Relaxed crystal structures

TcP4 (Pbca), relaxed in r2SCAN:
{"group": "Pbca", "cell": {"a": 6.264, "b": 9.252, "c": 10.86}, "sites": [["Tc", "8c", 0.1212, 0.109, 0.0755], ["P", "8c", 0.0022, 0.2077, 0.4304], ["P", "8c", 0.0599, 0.2177, 0.7355], ["P", "8c", 0.1902, 0.5534, 0.7384], ["P", "8c", 0.2418, 0.5434, 0.4187]]}

ReP4 (Pbca), relaxed in r2SCAN:
{"group": "Pbca", "cell": {"a": 6.252, "b": 9.267, "c": 10.876}, "sites": [["Re", "8c", 0.1219, 0.1095, 0.0757], ["P", "8c", 0.0008, 0.2086, 0.4303], ["P", "8c", 0.0618, 0.2169, 0.7356], ["P", "8c", 0.1885, 0.5524, 0.7382], ["P", "8c", 0.2434, 0.5435, 0.4185]]}

MgCdP8 (P-1), relaxed in r2SCAN:
{"group": "P-1", "cell": {"a": 5.23, "b": 5.142, "c": 7.605, "alpha": 89.63, "beta": 98.86, "gamma": 89.93}, "sites": [["Mg", "1a", 0, 0, 0], ["Cd", "1g", 0, 0.5, 0.5], ["P", "2i", 0.2559, 0.2886, 0.2499], ["P", "2i", 0.7397, 0.7953, 0.2435], ["P", "2i", 0.5994, 0.1053, 0.3983], ["P", "2i", 0.3964, 0.606, 0.0985]]}

Zn7In11Sn7P25 (P1), relaxed in r2SCAN:
{"group": "P1", "cell": {"a": 5.768, "b": 7.057, "c": 32.369, "alpha": 87.83, "beta": 84.89, "gamma": 65.87}, "sites": [["Sn", "1a", 0, 0, 0], ["Zn", "1a", 0.6876, 0.6061, 0.0393], ["In", "1a", 0.3634, 0.2042, 0.08], ["In", "1a", 0.0444, 0.8063, 0.1202], ["Sn", "1a", 0.7217, 0.405, 0.16], ["Zn", "1a", 0.413, 0.0024, 0.2019], ["In", "1a", 0.0811, 0.6112, 0.2406], ["Sn", "1a", 0.7603, 0.1996, 0.2797], ["Zn", "1a", 0.4479, 0.8056, 0.3191], ["In", "1a", 0.1238, 0.4038, 0.3598], ["In", "1a", 0.8047, 0.0059, 0.4], ["Sn", "1a", 0.482, 0.6046, 0.4397], ["Zn", "1a", 0.1733, 0.2021, 0.4816], ["In", "1a", 0.8415, 0.8106, 0.5204], ["Sn", "1a", 0.5207, 0.3992, 0.5596], ["Zn", "1a", 0.2082, 0.0053, 0.5986], ["In", "1a", 0.8843, 0.6032, 0.6398], ["In", "1a", 0.5652, 0.2043, 0.6796], ["Sn", "1a", 0.2445, 0.8047, 0.7196], ["Zn", "1a", 0.9244, 0.4049, 0.7603], ["In", "1a", 0.6042, 0.0051, 0.7999], ["In", "1a", 0.2836, 0.6072, 0.8404], ["Sn", "1a", 0.9614, 0.2053, 0.8803], ["Zn", "1a", 0.6526, 0.8028, 0.9221], ["In", "1a", 0.3208, 0.4117, 0.9608], ["P", "1a", 0.2921, 0.8893, 0.0581], ["P", "1a", 0.9379, 0.5102, 0.0978], ["P", "1a", 0.6208, 0.1024, 0.1438], ["P", "1a", 0.3237, 0.7193, 0.1811], ["P", "1a", 1.0117, 0.2904, 0.2192], ["P", "1a", 0.6528, 0.9054, 0.2608], ["P", "1a", 0.3641, 0.5168, 0.3009], ["P", "1a", 0.0524, 0.0889, 0.3379], ["P", "1a", 0.6983, 0.7098, 0.3775], ["P", "1a", 0.3812, 0.302, 0.4235], ["P", "1a", 0.0841, 0.9188, 0.4608], ["P", "1a", 0.772, 0.4899, 0.4989], ["P", "1a", 0.4133, 0.1051, 0.5404], ["P", "1a", 0.1243, 0.7161, 0.5807], ["P", "1a", 0.8133, 0.2883, 0.6177], ["P", "1a", 0.4578, 0.9094, 0.657], ["P", "1a", 0.1437, 0.5014, 0.7034], ["P", "1a", 0.8432, 0.1178, 0.7407], ["P", "1a", 0.5315, 0.6905, 0.7784], ["P", "1a", 0.1781, 0.3101, 0.8182], ["P", "1a", 0.8602, 0.9033, 0.8639], ["P", "1a", 0.5632, 0.5197, 0.9013], ["P", "1a", 0.2515, 0.0908, 0.9395], ["P", "1a", 0.8924, 0.7059, 0.9809], ["P", "1a", 0.6038, 0.3172, 0.0211]]}

Zn7Ga11Sn7P25 (P1), relaxed in r2SCAN:
{"group": "P1", "cell": {"a": 5.566, "b": 6.81, "c": 31.237, "alpha": 87.84, "beta": 84.88, "gamma": 65.88}, "sites": [["Sn", "1a", 0, 0, 0], ["Zn", "1a", 0.6886, 0.6039, 0.0383], ["Ga", "1a", 0.3644, 0.2052, 0.0785], ["Ga", "1a", 0.047, 0.8043, 0.1187], ["Sn", "1a", 0.7228, 0.4061, 0.1578], ["Zn", "1a", 0.414, 0.0003, 0.1982], ["Ga", "1a", 0.0799, 0.6107, 0.2393], ["Sn", "1a", 0.7599, 0.2001, 0.2803], ["Zn", "1a", 0.4484, 0.8041, 0.3184], ["Ga", "1a", 0.1242, 0.4055, 0.3587], ["Ga", "1a", 0.8067, 0.0045, 0.3989], ["Sn", "1a", 0.4825, 0.6064, 0.4379], ["Zn", "1a", 0.1739, 0.2004, 0.4785], ["Ga", "1a", 0.8396, 0.811, 0.5195], ["Sn", "1a", 0.5197, 0.4004, 0.5604], ["Zn", "1a", 0.2082, 0.004, 0.5988], ["Ga", "1a", 0.8841, 0.6059, 0.6389], ["Ga", "1a", 0.5664, 0.2046, 0.6788], ["Sn", "1a", 0.2458, 0.8044, 0.7188], ["Zn", "1a", 0.9263, 0.4049, 0.7583], ["Ga", "1a", 0.6061, 0.004, 0.7983], ["Ga", "1a", 0.2868, 0.6042, 0.8385], ["Sn", "1a", 0.9631, 0.206, 0.8774], ["Zn", "1a", 0.654, 0.8, 0.9182], ["Ga", "1a", 0.3203, 0.4104, 0.9591], ["P", "1a", 0.2903, 0.8992, 0.0616], ["P", "1a", 0.9666, 0.5099, 0.0958], ["P", "1a", 0.6329, 0.0904, 0.1372], ["P", "1a", 0.2958, 0.7181, 0.1797], ["P", "1a", 1.0168, 0.3029, 0.2192], ["P", "1a", 0.6693, 0.8912, 0.2577], ["P", "1a", 0.3353, 0.5189, 0.2996], ["P", "1a", 0.0501, 0.0993, 0.3419], ["P", "1a", 0.7264, 0.7102, 0.376], ["P", "1a", 0.3927, 0.2905, 0.4174], ["P", "1a", 0.0556, 0.9184, 0.46], ["P", "1a", 0.7766, 0.5032, 0.4993], ["P", "1a", 0.429, 0.0913, 0.538], ["P", "1a", 0.0951, 0.7191, 0.5798], ["P", "1a", 0.8099, 0.2998, 0.622], ["P", "1a", 0.4859, 0.9097, 0.6564], ["P", "1a", 0.1527, 0.4909, 0.6976], ["P", "1a", 0.8168, 0.1185, 0.7396], ["P", "1a", 0.5287, 0.6993, 0.7815], ["P", "1a", 0.2077, 0.3098, 0.8154], ["P", "1a", 0.8729, 0.8899, 0.8571], ["P", "1a", 0.5362, 0.5179, 0.8995], ["P", "1a", 0.2567, 0.1028, 0.9389], ["P", "1a", 0.9097, 0.6909, 0.9775], ["P", "1a", 0.5754, 0.3187, 0.0194]]}

Zn7In11Ge7P25 (P1), relaxed in r2SCAN:
{"group": "P1", "cell": {"a": 5.659, "b": 6.88, "c": 31.579, "alpha": 87.55, "beta": 84.87, "gamma": 65.7}, "sites": [["Ge", "1a", 0, 0, 0], ["Zn", "1a", 0.6897, 0.6021, 0.0404], ["In", "1a", 0.3637, 0.2017, 0.0808], ["In", "1a", 0.0439, 0.8065, 0.1209], ["Ge", "1a", 0.7216, 0.4015, 0.1618], ["Zn", "1a", 0.412, 0.0053, 0.2041], ["In", "1a", 0.0869, 0.6054, 0.2399], ["Ge", "1a", 0.7605, 0.1994, 0.2795], ["Zn", "1a", 0.45, 0.8014, 0.3201], ["In", "1a", 0.1241, 0.4014, 0.3602], ["In", "1a", 0.8044, 0.0059, 0.4005], ["Ge", "1a", 0.482, 0.6009, 0.4413], ["Zn", "1a", 0.1724, 0.2051, 0.4834], ["In", "1a", 0.8478, 0.8039, 0.5196], ["Ge", "1a", 0.521, 0.3988, 0.5591], ["Zn", "1a", 0.2107, 0.0004, 0.5987], ["In", "1a", 0.8858, 0.5992, 0.6407], ["In", "1a", 0.5665, 0.2025, 0.6795], ["Ge", "1a", 0.2455, 0.8025, 0.7204], ["Zn", "1a", 0.9255, 0.4024, 0.7619], ["In", "1a", 0.6042, 0.0048, 0.8003], ["In", "1a", 0.2824, 0.6078, 0.842], ["Ge", "1a", 0.9611, 0.2019, 0.8823], ["Zn", "1a", 0.6513, 0.8066, 0.9244], ["In", "1a", 0.3264, 0.4058, 0.9606], ["P", "1a", 0.2795, 0.8903, 0.0551], ["P", "1a", 0.9248, 0.5039, 0.1025], ["P", "1a", 0.6236, 0.1162, 0.1463], ["P", "1a", 0.3496, 0.7062, 0.1803], ["P", "1a", 0.9879, 0.2877, 0.2199], ["P", "1a", 0.6638, 0.9157, 0.2632], ["P", "1a", 0.3859, 0.4997, 0.2999], ["P", "1a", 0.0398, 0.0897, 0.3346], ["P", "1a", 0.6853, 0.7034, 0.3821], ["P", "1a", 0.3839, 0.3159, 0.4256], ["P", "1a", 0.1101, 0.9053, 0.4599], ["P", "1a", 0.7481, 0.4869, 0.4994], ["P", "1a", 0.4251, 0.1153, 0.5423], ["P", "1a", 0.1454, 0.6978, 0.5798], ["P", "1a", 0.8022, 0.2886, 0.6141], ["P", "1a", 0.4438, 0.9034, 0.6605], ["P", "1a", 0.1514, 0.5125, 0.706], ["P", "1a", 0.8664, 0.1028, 0.7396], ["P", "1a", 0.5176, 0.6913, 0.7763], ["P", "1a", 0.1651, 0.3047, 0.8233], ["P", "1a", 0.8613, 0.9184, 0.8663], ["P", "1a", 0.5895, 0.5066, 0.901], ["P", "1a", 0.2272, 0.0882, 0.9404], ["P", "1a", 0.9032, 0.7167, 0.9835], ["P", "1a", 0.6254, 0.3, 0.0206]]}

Hg7Ga11Ge7P25 (P1), relaxed in r2SCAN:
{"group": "P1", "cell": {"a": 5.578, "b": 6.796, "c": 31.038, "alpha": 87.89, "beta": 84.84, "gamma": 65.78}, "sites": [["Ge", "1a", 0, 0, 0], ["Hg", "1a", 0.6912, 0.5895, 0.038], ["Ga", "1a", 0.3654, 0.1991, 0.079], ["Ga", "1a", 0.0498, 0.799, 0.1182], ["Ge", "1a", 0.7268, 0.3959, 0.1581], ["Hg", "1a", 0.4094, 0.0037, 0.2001], ["Ga", "1a", 0.0954, 0.5957, 0.2364], ["Ge", "1a", 0.7597, 0.2006, 0.2802], ["Hg", "1a", 0.4505, 0.7904, 0.3182], ["Ga", "1a", 0.1248, 0.4003, 0.359], ["Ga", "1a", 0.8093, 0.9999, 0.3984], ["Ge", "1a", 0.4862, 0.5969, 0.4382], ["Hg", "1a", 0.1685, 0.205, 0.48], ["Ga", "1a", 0.8548, 0.7961, 0.5167], ["Ge", "1a", 0.5191, 0.4018, 0.5603], ["Hg", "1a", 0.2098, 0.9906, 0.5976], ["Ga", "1a", 0.8842, 0.6006, 0.6399], ["Ga", "1a", 0.5697, 0.1989, 0.6776], ["Ge", "1a", 0.2488, 0.7988, 0.719], ["Hg", "1a", 0.9298, 0.3978, 0.7588], ["Ga", "1a", 0.6095, 0.9977, 0.7977], ["Ga", "1a", 0.289, 0.5987, 0.8393], ["Ge", "1a", 0.9674, 0.195, 0.8775], ["Hg", "1a", 0.649, 0.8041, 0.9201], ["Ga", "1a", 0.3364, 0.3943, 0.9565], ["P", "1a", 0.264, 0.9099, 0.059], ["P", "1a", 0.9676, 0.4959, 0.1024], ["P", "1a", 0.6519, 0.1017, 0.1358], ["P", "1a", 0.3242, 0.6861, 0.1763], ["P", "1a", 0.9679, 0.3128, 0.2203], ["P", "1a", 0.7153, 0.8966, 0.2593], ["P", "1a", 0.3476, 0.4813, 0.2966], ["P", "1a", 0.0234, 0.1106, 0.3392], ["P", "1a", 0.7271, 0.6969, 0.3825], ["P", "1a", 0.4112, 0.3029, 0.4158], ["P", "1a", 0.0837, 0.8867, 0.4566], ["P", "1a", 0.7269, 0.5139, 0.5003], ["P", "1a", 0.4751, 0.0979, 0.5392], ["P", "1a", 0.1062, 0.6811, 0.5771], ["P", "1a", 0.7844, 0.3113, 0.619], ["P", "1a", 0.4832, 0.8981, 0.6621], ["P", "1a", 0.1758, 0.5021, 0.6966], ["P", "1a", 0.8366, 0.086, 0.7363], ["P", "1a", 0.4975, 0.7084, 0.7798], ["P", "1a", 0.2115, 0.2957, 0.8221], ["P", "1a", 0.8897, 0.9012, 0.8557], ["P", "1a", 0.566, 0.4851, 0.8967], ["P", "1a", 0.2075, 0.1126, 0.94], ["P", "1a", 0.9562, 0.6957, 0.9792], ["P", "1a", 0.588, 0.2802, 0.0167]]}

HgGa2GeP4 (I-4), relaxed in r2SCAN:
{"group": "I-4", "cell": {"a": 5.537, "c": 11.097}, "sites": [["Ga", "2a", 0, 0, 0], ["Ge", "2b", 0, 0, 0.5], ["Ga", "2c", 0, 0.5, 0.25], ["Hg", "2d", 0, 0.5, 0.75], ["P", "8g", 0.2404, 0.2654, 0.1205]]}

HgGa2GeP4 (I-42m), relaxed in r2SCAN:
{"group": "I-42m", "cell": {"a": 5.579, "c": 10.918}, "sites": [["Hg", "2a", 0, 0, 0], ["Ge", "2b", 0, 0, 0.5], ["Ga", "4d", 0, 0.5, 0.25], ["P", "8i", 0.265, 0.265, 0.1292]]}
